Relaxed point defects in Ti6N5 (C2/m)

Each is one defect in a periodic cell, named by the atoms that it adds and removes. Nearby atoms may have rearranged, and its site needn't be the most stable one. Unless it was free, the lattice is the bulk crystal's, which may come from another functional.

One N vacancy (N39Ti48), relaxed in r2SCAN:
87
Lattice="3.4725 0 -9.7676 -10.3666 0 -0.0009 3.447 8.9628 4.8842" pbc="T T T"
N -6.892 0.006 -9.759
Ti -6.021 1.563 -8.588
Ti -0.862 1.558 -8.555
N -2.579 1.487 -7.326
N -5.174 2.994 -7.324
N 0.016 2.994 -7.328
Ti -4.295 1.558 -6.097
Ti 0.863 1.563 -6.064
Ti -1.683 2.919 -6.091
Ti 3.519 2.958 -6.068
Ti -4.386 4.48 -6.054
Ti 0.801 4.469 -6.058
Ti -1.68 6.052 -6.085
Ti 3.506 6.054 -6.088
N 1.734 0.006 -4.893
N -6.044 1.482 -4.887
N -0.851 1.493 -4.885
N -3.449 2.993 -4.888
N 1.737 2.997 -4.888
N -6.041 4.466 -4.889
N -0.853 4.482 -4.886
N -3.444 5.969 -4.88
N 1.734 5.965 -4.883
N -0.853 7.477 -4.885
N 4.336 7.478 -4.885
Ti 5.243 8.922 -3.753
Ti -5.088 0.004 -3.722
Ti 0.093 0.001 -3.719
Ti -7.804 1.565 -3.701
Ti -2.623 1.568 -3.682
Ti -5.217 2.908 -3.683
Ti -0.029 2.92 -3.676
Ti -2.5 4.487 -3.719
Ti 2.674 4.482 -3.718
Ti -5.211 6.041 -3.676
Ti -0.032 6.048 -3.68
Ti -2.622 7.421 -3.672
Ti 2.56 7.391 -3.677
Ti 0.102 8.959 -3.717
N -4.315 1.484 -2.442
N 0.868 1.487 -2.442
N -6.909 2.993 -2.444
N -1.721 2.993 -2.441
N -1.727 5.966 -2.444
N 3.463 5.966 -2.44
N -4.315 7.482 -2.442
N 0.868 7.477 -2.442
Ti -8.723 0.001 -1.165
Ti -3.543 0.004 -1.163
Ti -6.007 1.568 -1.203
Ti -0.826 1.565 -1.184
Ti -3.413 2.908 -1.202
Ti 1.765 2.92 -1.208
Ti -6.131 4.487 -1.166
Ti -0.938 4.482 -1.165
Ti -3.42 6.041 -1.208
Ti 1.768 6.048 -1.204
Ti -0.823 7.391 -1.207
Ti 4.359 7.421 -1.212
Ti 1.634 8.959 -1.167
Ti -3.506 8.922 -1.131
N -7.779 1.493 0.001
N -2.587 1.482 0.003
N -5.181 2.993 0.003
N -0.001 2.997 0.004
N -2.59 4.466 0.005
N 2.589 4.482 0.002
N -5.187 5.969 -0.005
N 0.002 5.965 -0.001
N -2.6 7.478 0.001
N 2.59 7.477 0.001
N 0.001 8.961 0.004
Ti -6.947 2.919 1.207
Ti -1.782 2.958 1.185
Ti -4.244 4.48 1.17
Ti 0.935 4.469 1.174
Ti -6.95 6.052 1.2
Ti -1.77 6.054 1.204
Ti -4.365 7.4 1.2
Ti 0.825 7.389 1.204
N -3.467 5.969 2.441
N 1.73 5.969 2.443
N -6.051 7.479 2.441
N -0.868 7.479 2.442
Ti -2.561 7.389 3.68
Ti 2.629 7.4 3.684
N -1.737 8.961 4.88
